Relaxed crystal structures

Sc8Ga4C3N (R-3m), no spin, relaxed in r2SCAN:
{"group": "R-3m", "cell": {"a": 6.562, "c": 21.488}, "sites": [["Sc", "6c", 0, 0, 0.2253], ["Sc", "18h", 0.1665, 0.8335, 0.5576], ["C", "9d", 0.5, 0, 0.5], ["N", "3b", 0, 0, 0.5], ["Ga", "3a", 0, 0, 0], ["Ga", "9e", 0.5, 0, 0]]}

Sc8C3NCl4 (R-3m), no spin, relaxed in r2SCAN:
{"group": "R-3m", "cell": {"a": 6.793, "c": 18.762}, "sites": [["Sc", "6c", 0, 0, 0.2275], ["Sc", "18h", 0.1665, 0.8335, 0.5599], ["C", "9d", 0.5, 0, 0.5], ["N", "3b", 0, 0, 0.5], ["Cl", "3a", 0, 0, 0], ["Cl", "9e", 0.5, 0, 0]]}

Sc8Al4C3N (R-3m), no spin, relaxed in r2SCAN:
{"group": "R-3m", "cell": {"a": 6.537, "c": 22.225}, "sites": [["Sc", "6c", 0, 0, 0.2233], ["Sc", "18h", 0.1663, 0.8337, 0.5556], ["C", "9d", 0.5, 0, 0.5], ["N", "3b", 0, 0, 0.5], ["Al", "3a", 0, 0, 0], ["Al", "9e", 0.5, 0, 0]]}

Sc2O (R-3m), relaxed in r2SCAN:
{"group": "R-3m", "cell": {"a": 3.208, "c": 15.699}, "sites": [["Sc", "6c", 0, 0, 0.2443], ["O", "3b", 0, 0, 0.5]]}
